Relaxed structures: Mo3Sn on amorphous ZrO2

The learned potential PET-MAD made the oxide and the electrode by melting and quenching. DFT then relaxed the atoms toward forces of 0.1 eV/Å.

A periodic stack of oxide and electrode (Mo50O84Sn16Zr42), relaxed in r2SCAN:
192
Lattice="10.5 0 0 0 10.5 0 0 0 26.9686" pbc="T T T"
O 9.052 1.298 0.212
O 7.168 5.739 0.253
Zr 1.626 6.408 0.333
Zr 3.566 2.854 0.444
O 3.663 7.603 0.375
Zr 4.398 9.635 0.513
Zr 9.673 9.728 1.022
Zr 10.481 2.754 1.067
O 0.777 8.145 1.141
O 8.345 8.075 1.054
O 0.972 4.619 1.186
O 3.791 0.899 1.314
Zr 7.144 1.653 1.316
O 5.529 3.187 1.511
O 0.616 0.741 1.669
O 8.356 3.353 1.696
O 5.671 8.71 1.795
O 5.264 5.948 1.973
O 7.956 10.405 2.005
Zr 7.174 4.993 2.136
O 2.441 6.382 2.331
O 3.069 9.221 2.316
O 2.854 2.975 2.403
Zr 2.348 0.639 2.781
Zr 4.206 7.495 2.847
Zr 7.434 8.582 2.855
O 6.275 1.442 3.241
O 0.217 3.052 3.166
O 7.996 6.54 3.231
Zr 1.126 7.996 3.179
O 9.676 8.839 3.186
Zr 1.657 4.59 3.324
Zr 4.762 2.969 3.551
O 0.284 6.166 3.684
O 6.383 4.326 3.96
O 1.293 9.954 4.072
O 8.958 1.182 4.218
O 5.704 7.947 4.188
O 3.518 1.333 4.325
O 3.568 4.528 4.365
O 2.812 7.657 4.478
Zr 9.19 6.604 4.93
O 7.808 9.405 4.895
Zr 9.988 10.103 5.048
Zr 7.046 1.081 5.077
Zr 9.975 2.805 5.144
O 1.218 4.082 5.313
O 8.96 4.714 5.316
O 5.491 2.509 5.5
O 0.174 8.058 5.598
Zr 6.842 4.343 5.931
O 0.246 1.205 5.996
O 7.981 2.601 6.099
O 7.395 6.638 6.051
Zr 6.2 8.324 6.083
O 5.705 10.406 6.169
Zr 3.906 1.034 6.3
Zr 2.284 8.146 6.347
Zr 3.012 4.457 6.368
O 2.725 10.025 6.705
O 5.064 4.846 6.834
O 4.408 7.864 6.757
O 3.046 2.626 7.074
O 2.522 6.268 7.234
Sn 8.882 9.987 8.419
Mo 4.121 6.803 8.527
Sn 0.096 4.762 8.672
Mo 5.153 4.574 8.986
Sn 6.086 1.909 9.087
Sn 0.737 8.207 9.235
Sn 7.677 5.708 9.291
Sn 9.217 2.242 9.404
Sn 6.312 8.527 9.69
Sn 2.947 3.155 10.031
Mo 3.609 8.155 10.441
Mo 0.331 0.219 10.67
Mo 1.955 5.859 10.742
Mo 4.305 0.459 10.997
Mo 5.055 5.811 11.015
Mo 9.943 6.179 11.066
Mo 8.828 9.082 11.194
Mo 7.104 0.537 11.281
Mo 7.537 3.72 11.279
Mo 0.449 3.539 11.374
Mo 5.139 2.816 11.748
Mo 1.195 8.369 11.966
Mo 2.11 1.375 12.109
Mo 7.487 6.788 12.054
Mo 9.335 1.484 12.243
Mo 5.792 8.74 12.462
Mo 3.157 4.19 12.943
Sn 3.536 7.068 12.988
Mo 8.905 4.704 13.314
Mo 1.082 5.699 13.292
Mo 5.107 0.636 13.383
Mo 9.696 7.559 13.403
Mo 7.194 2.251 13.497
Sn 6.053 4.88 13.599
Mo 0.364 10.159 13.605
Mo 3.048 9.726 13.678
Mo 7.806 9.723 13.79
Mo 0.268 3.066 14.012
Mo 2.459 1.988 14.594
Mo 7.358 7.23 14.888
Mo 1.641 7.728 14.98
Mo 9.168 0.839 15.285
Mo 5.396 8.8 15.317
Mo 4.788 3.165 15.389
Mo 4.303 6.123 15.457
Mo 8.117 3.284 15.748
Mo 9.798 5.541 15.658
Mo 6.395 0.973 15.795
Mo 1.965 4.522 15.753
Mo 9.857 8.502 15.833
Mo 3.907 0.309 15.948
Mo 1.44 10.347 16.004
Mo 0.123 2.599 16.493
Mo 6.734 5.264 16.563
Mo 7.626 9.306 16.892
Sn 3.294 8.242 17.297
Mo 3.8 5.104 17.448
Sn 2.819 2.397 17.52
Mo 7.825 1.658 17.734
Sn 0.989 6.415 17.689
Mo 5.975 7.251 17.743
Sn 10.05 0.041 17.91
Mo 5.72 3.189 17.877
Mo 8.651 7.225 17.876
Sn 8.872 4.325 18.252
Sn 5.47 10.437 18.351
O 5.224 3.809 19.669
O 5.427 7.012 19.696
O 9.309 7.794 19.893
O 2.134 5.83 20.63
Zr 7.256 7.377 20.648
O 1.257 10.441 20.588
Zr 9.955 9.693 20.743
O 2.917 2.469 20.928
O 7.489 2.119 21.048
Zr 0.004 6.428 21.091
Zr 3.916 6.909 21.131
O 7.448 9.269 21.199
Zr 3.025 0.472 21.345
O 5.1 0.828 21.301
O 0.094 4.208 21.297
Zr 5.266 2.885 21.432
O 8.566 5.881 21.377
Zr 8.573 3.772 21.515
O 3.06 8.521 21.806
Zr 2.108 4.113 21.862
O 6.7 4.368 22.196
O 5.748 7.151 22.194
O 0.052 8.384 22.168
O 9.272 0.264 22.258
Zr 7.125 0.492 22.286
O 4.04 3.693 22.828
O 3.203 5.908 22.849
O 0.512 6.178 23.068
O 2.721 0.903 23.209
O 6.167 2.179 23.366
O 8.903 3.402 23.545
O 5.681 10.049 23.634
Zr 2.133 7.654 23.655
O 1.564 3.813 23.869
Zr 5.83 8.116 23.982
Zr 9.65 9.553 24.018
O 8.079 8.199 24.136
Zr 6.87 4.213 24.211
O 7.919 0.467 24.327
O 3.916 7.882 24.447
Zr 3.388 4.576 24.579
O 1.283 9.254 24.559
O 0.032 0.912 24.669
Zr 10.361 5.047 24.702
O 8.29 5.583 24.718
O 5.354 5.383 24.915
Zr 2.027 0.753 25.005
Zr 5.583 1.122 25.025
Zr 8.944 2.012 25.221
O 1.949 6.095 25.22
O 4.139 2.626 25.395
O 7.023 2.731 25.721
O 3.798 10.441 25.7
O 6.183 7.861 26.008
O 10.061 3.53 26.075
Zr 8.325 7.314 26.12
O 9.482 9.166 26.057
O 10.208 6.384 26.264
O 1.804 2.134 26.692
O 3.525 4.856 26.805
O 6.056 0.491 26.939
Zr 5.179 6.269 26.871

A periodic stack of oxide and electrode (Mo50O84Sn16Zr42), relaxed in r2SCAN:
192
Lattice="10.5 0 0 0 10.5 0 0 0 26.4634" pbc="T T T"
O 5.664 6.646 0.015
O 8.363 6.909 0.11
Zr 7.209 0.601 0.447
Zr 6.987 5.233 0.389
Zr 2.007 3.149 0.495
O 2.771 1.237 0.808
Zr 9.296 3.013 0.955
O 5.35 1.114 1.215
O 0.434 4.462 1.173
O 3.219 6.544 1.399
Zr 9.229 8.551 1.354
O 0.377 2.008 1.625
O 0.29 7.01 1.625
Zr 2.18 8.359 1.84
O 3.38 3.46 1.987
O 8.543 4.803 2.025
O 7.672 2.42 2.082
O 0.473 9.538 2.057
O 8.354 10.479 2.086
O 5.908 4.883 2.2
O 3.542 9.787 2.46
Zr 3.955 1.455 2.672
O 8.167 7.756 2.783
Zr 3.953 5.351 2.856
Zr 0.003 5.507 3.044
Zr 0.291 0.707 3.221
Zr 7.291 4.138 3.538
Zr 7.353 0.91 3.693
O 5.604 2.355 3.656
O 6.08 9.72 3.664
O 2.071 1.418 3.758
O 1.844 4.945 3.774
O 2.407 7.878 3.771
O 4.815 6.886 3.875
O 9.313 1.704 4.053
O 9.326 4.451 4.44
Zr 4.216 8.995 4.408
O 10.388 6.941 4.461
Zr 7.238 8.167 4.512
O 4.321 4.364 4.773
O 4.172 0.674 4.851
O 7.138 5.846 4.861
O 8.195 9.994 4.993
O 7.344 2.615 5.175
O 0.457 10.402 5.234
Zr 2.184 4.277 5.71
Zr 1.577 7.477 5.654
Zr 2.291 0.812 5.777
O 0.854 2.701 5.84
Zr 5.23 2.685 5.763
O 5.575 8.125 5.81
Zr 5.176 6.082 5.948
O 2.819 9.265 5.904
Zr 9.337 2.67 5.997
Zr 9.203 5.909 6.024
O 3.128 6.198 6.128
O 8.406 7.793 6.192
O 3.281 2.582 6.432
O 0.712 5.515 6.388
Zr 9.481 9.634 6.562
O 5.811 4.308 6.876
O 0.386 8.281 6.994
O 8.715 4.273 7.063
O 9.176 1.125 7.305
Sn 6.033 0.669 8.496
Mo 6.688 3.689 8.867
Sn 4.33 7.165 8.997
Mo 8.54 2.037 9.148
Sn 4.011 3.035 9.104
Sn 1.524 0.289 9.42
Sn 8.689 8.525 9.382
Sn 1.019 7.225 9.532
Sn 0.131 4.023 9.729
Sn 6.941 6.308 10.005
Mo 2.681 5.127 10.497
Mo 4.135 0.685 10.787
Mo 5.811 9.303 10.771
Mo 8.249 0.306 10.909
Mo 2.983 8.728 10.983
Mo 6.301 2.034 11.083
Mo 2.366 2.624 11.301
Mo 8.156 4.02 11.265
Mo 5.242 4.34 11.325
Mo 10.26 1.709 11.391
Mo 9.464 6.396 11.479
Mo 0.096 8.992 11.579
Mo 4.541 6.835 12.008
Mo 7.761 8.467 12.223
Mo 1.593 6.501 12.305
Mo 1.969 0.129 12.378
Mo 0.335 4.129 12.6
Mo 6.868 6.157 12.984
Mo 3.299 4.369 13.237
Mo 4.571 9.461 13.247
Mo 6.777 0.423 13.322
Mo 4.122 1.756 13.335
Mo 8.602 2.209 13.31
Mo 6.188 3.541 13.55
Mo 9.765 10.123 13.675
Mo 9.722 7.248 13.845
Mo 1.207 2.037 13.885
Mo 1.955 8.315 13.876
Mo 8.708 4.838 14.042
Mo 4.264 6.46 14.51
Mo 1.478 5.159 14.754
Sn 6.992 8.585 14.925
Mo 2.307 10.485 15.125
Mo 5.557 1.021 15.526
Mo 9.96 3.048 15.467
Mo 6.891 5.836 15.677
Mo 4.154 8.861 15.847
Mo 8.455 0.483 16.003
Mo 2.409 2.872 15.962
Sn 4.831 3.915 15.995
Mo 7.495 3.034 16.143
Mo 10.281 8.815 16.125
Mo 1.944 7.225 16.159
Sn 9.798 5.924 16.503
Mo 0.458 1.036 16.678
Sn 4.657 6.605 17.47
Sn 3.545 0.767 17.647
Mo 0.789 3.811 17.645
Mo 8.05 8.015 17.553
Mo 5.999 9.267 17.585
Mo 1.348 9.336 17.993
Mo 9.246 2.517 18.25
Sn 6.806 1.243 18.266
Sn 7.633 5.096 18.342
Mo 9.595 10.053 18.753
O 1.103 5.001 19.254
O 5.13 8.885 19.433
Sn 1.244 1.428 19.459
O 8.743 8.314 19.51
O 2.061 7.93 19.619
Zr 2.923 5.658 19.893
O 3.679 3.909 19.964
O 6.064 2.505 20.093
O 8.982 2.944 20.377
Zr 6.885 8.732 20.424
Zr 0.257 8.282 20.73
Zr 4.204 2.227 20.871
Zr 10.473 4.304 20.856
Zr 3.568 8.812 20.872
O 9.739 10.119 20.938
O 9.976 6.334 21.031
O 4.016 6.742 21.267
O 4.032 0.233 21.537
O 7.22 6.998 21.531
O 7.155 10.457 21.49
Zr 7.298 3.078 21.604
O 1.799 5.294 21.676
O 5.342 8.644 22.026
O 1.798 8.89 22.018
O 5.716 2.011 22.539
O 8.745 4.448 22.489
O 5.988 4.471 22.554
O 3.234 2.796 22.684
Zr 8.941 10.382 22.749
Zr 8.824 6.502 22.757
Zr 5.481 6.571 22.794
O 0.581 3.264 22.863
O 9.824 8.344 22.922
Zr 5.632 10.479 22.985
O 8.385 1.921 23.064
Zr 2.013 5.107 23.611
O 0.231 0.343 23.662
Zr 1.805 1.792 23.86
O 7.292 9.601 23.882
O 2.303 7.149 24.025
Zr 4.952 3.264 24.114
O 4.083 5.307 24.067
O 10.43 5.59 24.087
O 7.272 6.586 24.074
Zr 1.249 8.908 24.101
Zr 9.425 3.28 24.187
O 4.976 7.858 24.387
O 2.639 10.482 24.491
O 5.124 1.063 24.763
O 3.048 2.957 25.145
O 0.524 2.668 25.375
Zr 6.912 8.141 25.429
O 6.125 3.914 25.607
Zr 3.687 6.806 25.716
O 0.268 8.039 25.69
O 1.989 5.341 25.838
O 8.423 1.901 25.935
O 8.912 4.463 25.877
Zr 10.481 6.037 26.131
Zr 4.022 0.049 26.205
O 8.318 9.472 26.259
O 3.014 8.671 26.37
O 5.801 9.541 26.42

A periodic stack of oxide and electrode (Mo50O84Sn16Zr42), relaxed in r2SCAN:
192
Lattice="10.5 0 0 0 10.5 0 0 0 26.9699" pbc="T T T"
Zr 4.246 0.851 0.061
O 2.643 2.424 0.081
O 5.226 2.764 0.102
O 5.268 5.652 0.117
Zr 7.264 9.677 0.1
Zr 3.54 4.384 0.242
Zr 7.343 2.393 0.261
O 9.245 3.466 0.259
O 1.258 8.445 0.479
O 0.511 1.053 0.73
O 8.456 0.795 0.825
O 9.229 8.998 0.835
O 2.518 5.995 1.056
O 2.841 10.445 1.075
O 6.009 0.495 1.162
O 7.556 6.249 1.162
O 10.335 6.066 1.609
O 1.024 3.591 1.688
Zr 5.559 6.957 1.651
O 4.219 8.401 1.865
O 6.845 8.619 1.975
Zr 2.085 1.779 2.134
O 7.247 3.298 2.08
O 3.709 4.031 2.31
Zr 9.443 4.012 2.294
Zr 2.188 8.823 2.278
Zr 9.685 0.172 2.427
O 4.123 1.474 2.41
Zr 8.819 7.371 2.428
O 1.213 0.122 3.026
Zr 5.459 2.885 3.005
Zr 1.954 5.148 2.968
Zr 5.234 10.061 2.969
O 10.331 8.64 3.145
O 9.752 2.165 3.151
O 8.455 5.43 3.35
O 5.567 6.311 3.486
O 2.111 7.136 3.549
O 3.433 9.774 3.841
O 6.206 1.138 3.857
O 0.186 4.538 4.044
O 8.617 10.335 4.07
O 2.038 2.321 4.181
O 8.323 7.572 4.497
O 5.253 3.523 4.83
O 5.97 9.18 4.761
O 2.7 5.068 4.888
Zr 2.217 0.284 5.136
Zr 0.025 2.671 5.226
Zr 5.993 7.163 5.191
Zr 9.062 5.632 5.251
Zr 9.907 8.941 5.293
Zr 7.211 0.152 5.504
O 0.197 0.654 5.558
Zr 2.279 6.988 5.626
O 1.545 8.926 5.743
O 8.814 3.665 5.83
O 0.052 6.885 5.805
Zr 3.216 3.294 5.984
O 4.212 7.254 6.006
O 7.099 5.687 6.098
O 3.454 1.294 6.225
Zr 6.458 3.662 6.527
O 8.445 9.449 6.525
O 6.891 1.753 6.595
O 1.3 3.284 6.586
O 4.612 3.894 7.261
Sn 2.263 5.719 8.757
Sn 5.35 6.388 9.349
Sn 9.817 5.45 9.361
Sn 6.734 3.479 9.617
Sn 9.406 9.305 9.614
Sn 6.457 9.659 9.711
Sn 0.196 1.592 10.118
Sn 4.556 1.305 10.201
Mo 3.933 3.961 10.636
Mo 7.781 7.026 10.635
Sn 0.9 7.485 10.889
Mo 1.295 3.972 11.028
Mo 8.176 1.175 11.366
Mo 8.934 3.721 11.354
Mo 3.418 6.298 11.393
Mo 5.464 7.9 11.889
Mo 6.269 5.273 11.999
Mo 2.388 1.802 12.22
Mo 6.172 2.639 12.28
Mo 7.916 9.002 12.266
Mo 0.182 9.947 12.325
Mo 9.34 6.143 12.443
Mo 5.604 10.481 12.475
Sn 3.044 9.429 12.726
Mo 10.417 1.93 12.909
Mo 3.54 3.834 13.148
Mo 0.882 4.414 13.432
Mo 1.225 7.398 13.723
Mo 8.342 3.943 13.79
Mo 4.034 6.626 13.754
Mo 7.146 6.827 13.947
Sn 7.892 0.713 14.079
Mo 4.818 1.488 14.428
Mo 5.66 4.475 14.394
Mo 9.349 8.434 14.359
Mo 5.375 8.92 14.73
Mo 0.896 10.352 14.743
Mo 2.028 2.409 15.26
Mo 9.66 5.628 15.314
Mo 9.813 2.546 15.385
Mo 2.423 5.517 15.359
Mo 2.786 8.484 15.558
Mo 7.113 2.532 16.142
Mo 4.806 6.488 16.225
Mo 4.479 3.4 16.271
Mo 3.371 0.568 16.351
Mo 7.24 5.187 16.378
Mo 0.385 7.761 16.372
Mo 7.587 7.853 16.396
Mo 9.149 10.272 16.444
Mo 6.337 0.137 16.509
Mo 1.124 4.386 17.054
Mo 0.5 1.249 17.367
Mo 9.288 3.536 17.607
Sn 4.473 8.823 17.762
Mo 2.262 6.804 17.898
Mo 1.733 9.704 18.063
Mo 5.342 1.707 18.32
Mo 4.148 4.954 18.295
Sn 9.441 6.177 18.253
Sn 2.658 2.508 18.371
Mo 6.782 3.73 18.62
Mo 9.606 8.987 18.6
Sn 6.349 6.632 18.747
Mo 7.123 9.283 18.653
Sn 8.373 1.247 18.879
O 1.561 6.638 19.846
O 2.265 9.866 20.116
O 4.817 1.321 20.351
O 4.067 4.592 20.488
O 6.359 9.541 20.648
O 6.909 3.952 20.665
O 10.063 8.677 20.666
Zr 4.309 9.861 20.671
Zr 0.531 0.014 20.922
Zr 3.166 6.299 21.088
Zr 0.152 6.745 21.335
Zr 5.088 3.08 21.361
O 4.391 7.867 21.371
O 9.57 4.96 21.485
Zr 8.03 8.847 21.501
O 6.89 6.737 21.605
O 1.128 1.867 21.659
O 1.515 5.025 22.228
O 8.962 0.022 22.308
Zr 7.661 4.982 22.253
O 1.73 7.528 22.326
Zr 0.198 3.441 22.357
O 3.915 0.015 22.608
O 9.199 7.41 22.704
O 1.318 10.087 22.745
O 3.71 2.824 22.872
O 6.054 4.005 23.017
O 3.986 5.845 22.993
Zr 5.503 7.167 23.11
O 6.37 1.392 23.188
O 8.898 3 23.163
O 6.847 8.901 23.371
Zr 2.425 1.229 23.483
Zr 8.387 1.139 23.905
Zr 2.103 8.535 24.043
O 1.286 3.039 24.11
Zr 2.527 4.871 24.121
O 7.13 6.172 24.123
O 4.214 8.426 24.099
Zr 5.365 10.208 24.173
Zr 5.511 2.873 24.615
Zr 8.683 7.826 24.635
O 4.13 1.284 24.921
O 2.169 6.679 24.995
O 0.225 8.278 25.084
O 1.911 10.376 25.142
O 4.064 4.218 25.189
O 10.036 1.42 25.268
O 8.683 9.808 25.267
O 6.908 1.137 25.529
O 7.115 3.771 25.617
O 9.337 6.223 25.811
O 1.509 4.61 26.105
O 7.143 7.819 26.063
O 5.267 9.736 26.124
Zr 7.296 5.705 26.241
Zr 0.078 10.042 26.257
Zr 0.547 2.792 26.472
Zr 0.794 6.598 26.722

A periodic stack of oxide and electrode (Mo50O84Sn16Zr42), relaxed in r2SCAN:
192
Lattice="10.5 0 0 0 10.5 0 0 0 25.9522" pbc="T T T"
Zr 2.819 9.705 0.033
O 5.334 4.234 0.124
Zr 6.535 9.016 0.07
Zr 7.039 5.619 0.176
O 1.677 6.111 0.234
O 7.34 0.374 0.277
O 7.94 3.446 0.287
Zr 6.214 2.233 0.393
Zr 3.717 6.026 0.532
O 9.744 1.658 1.036
O 7.811 7.595 1.099
O 10.409 4.126 1.27
O 3.279 8.085 1.267
O 1.94 0.32 1.384
O 9.785 9.449 1.374
O 4.695 1.717 1.714
O 2.914 4.44 1.778
O 10.342 6.964 1.947
O 5.579 9.329 1.969
O 7.577 5.061 2.102
O 5.075 6.366 2.083
O 7.098 2.123 2.326
Zr 1.091 5.383 2.343
Zr 8.739 3.319 2.358
Zr 0.328 0.51 2.516
Zr 3.446 2.732 2.928
Zr 8.948 8.183 3
Zr 4.25 8.133 3.093
Zr 6.171 0.472 3.178
O 1.696 1.809 3.528
Zr 6.253 5.512 3.539
O 7.972 9.924 3.462
O 2.336 6.767 3.565
O 9.614 1.877 3.663
O 10.036 4.504 3.707
O 4.845 4.006 3.855
O 7.459 7.159 4.022
O 10.458 9.628 4.069
O 4.511 1.442 4.349
O 2.911 9.241 4.286
O 2.166 4.14 4.365
O 5.505 9.396 4.522
O 7.427 4.205 4.664
O 4.915 6.741 4.682
O 10.013 7.156 4.671
O 7.136 1.36 4.866
Zr 0.483 2.989 4.878
Zr 1.382 8.014 4.968
Zr 8.805 0.361 5.261
Zr 3.405 5.413 5.337
Zr 8.935 5.558 5.424
Zr 5.767 2.86 5.535
Zr 4.045 10.245 5.824
Zr 6.46 7.979 5.938
O 10.29 1.499 6.051
O 2.171 6.695 6.219
O 10.255 4.336 6.305
O 4.527 4.193 6.421
O 7.444 6.346 6.438
O 7.849 9.426 6.511
O 4.648 8.461 6.712
O 5.339 1.142 6.755
Sn 7.79 2.95 7.775
Sn 1.767 9.868 7.924
Mo 6.949 0.312 8.206
Mo 10.035 1.347 8.177
Sn 2.098 2.59 8.41
Mo 9.161 9.583 8.422
Mo 10.241 4.2 8.466
Mo 4.388 0.799 8.599
Mo 4.602 8.922 8.739
Sn 9.503 6.866 8.887
Sn 1.918 5.835 9.053
Sn 6.514 6.692 9.228
Mo 8.226 4.58 9.967
Mo 8.424 1.398 10.218
Sn 5.945 2.835 10.22
Mo 0.552 0.275 10.422
Mo 5.833 0.108 10.674
Mo 0.272 2.812 10.73
Mo 2.939 9.66 10.672
Mo 3.278 1.732 10.802
Mo 8.142 9.277 10.805
Mo 0.27 8.21 11.066
Mo 5.332 8.105 11.18
Mo 2.746 7.191 11.264
Mo 10.298 5.588 11.434
Mo 5.635 5.192 11.582
Sn 2.762 4.41 11.654
Mo 8.466 3.482 12.224
Mo 7.644 6.502 12.157
Mo 9.581 0.245 12.722
Mo 1.874 1.185 12.824
Mo 7.099 1.35 12.83
Mo 4.689 2.596 12.987
Sn 4.339 10.273 13.048
Mo 6.885 9.076 13.078
Mo 1.564 9.208 13.179
Mo 0.706 3.425 13.32
Mo 9.469 7.836 13.286
Mo 1.41 6.364 13.463
Sn 4.611 6.939 13.511
Mo 6.399 4.433 13.785
Mo 9.344 5.006 14.085
Mo 3.514 4.615 14.579
Mo 8.686 2.33 14.835
Mo 3.238 2.065 15.042
Mo 7.728 7.155 15.058
Mo 8.291 10.145 15.115
Mo 0.5 1.006 15.17
Mo 5.871 0.968 15.23
Mo 5.403 8.815 15.335
Mo 0.161 8.886 15.289
Mo 2.649 7.518 15.524
Mo 2.937 10.025 15.459
Mo 1.249 3.976 15.749
Mo 5.326 6.215 16.08
Sn 10.458 6.39 16.247
Sn 7.606 4.605 16.379
Sn 4.876 3.362 16.878
Mo 1.988 1.592 17.249
Mo 9.417 0.321 17.322
Mo 4.59 0.522 17.307
Mo 7.425 1.773 17.265
Sn 2.824 5.512 17.446
Sn 7.101 9.089 17.438
Sn 10 2.978 17.485
Mo 4.288 8.029 17.53
O 10.124 10.032 19.148
O 6.91 2.49 19.348
O 4.864 0.332 19.526
O 2.184 1.454 19.488
O 6.991 5.905 19.522
O 10.067 3.246 19.602
O 4.62 7.867 19.62
Zr 6.88 0.48 19.833
O 9.961 6.713 19.925
O 2.126 8.253 19.982
Zr 0.077 1.339 20.205
Zr 6.388 4.149 20.236
O 4.346 4.501 20.162
Zr 0.13 8.535 20.327
O 1.824 4.929 20.394
Zr 3.269 6.5 20.515
Zr 6.475 7.476 20.462
Zr 3.215 10.142 20.51
Zr 2.911 3.131 20.737
Zr 10.298 4.911 20.654
O 7.6 9.166 20.702
O 8.721 1.22 21.092
O 8.21 4.36 21.436
O 1.286 10.194 21.426
O 1.044 2.534 21.704
O 5.006 6.593 21.786
O 3.543 1.385 21.851
O 6.388 0.555 22.06
O 5.915 3.336 22.076
O 3.977 9.276 22.248
O 2.361 7.02 22.337
O 7.592 7.2 22.335
O 9.96 8.783 22.271
Zr 7.711 2.22 22.625
O 3.079 3.933 22.644
O 10.48 5.299 22.602
Zr 7.979 9.356 22.744
Zr 8.442 5.546 23.167
Zr 1.435 8.91 23.246
Zr 4.762 0.499 23.449
Zr 1.941 2.138 23.538
Zr 4.635 7.571 23.541
O 8.512 0.577 23.71
O 8.845 3.445 23.758
Zr 4.91 3.896 23.806
O 6.112 9.076 23.796
Zr 1.674 5.705 23.886
O 2.494 0.125 24
O 6.644 5.152 24.056
O 0.414 7.228 24.145
O 6.246 2.09 24.26
O 3.824 2.248 24.433
O 3.781 5.647 24.395
O 2.968 8.117 24.549
O 0.25 1.53 24.625
O 1.252 3.844 24.601
O 8.513 8.785 24.898
O 8.926 5.856 25.238
O 0.649 9.371 25.214
Zr 9.97 3.249 25.422
Zr 9.429 0.149 25.517
O 5.545 7.149 25.519
O 4.704 10.253 25.463
Zr 9.987 7.607 25.943
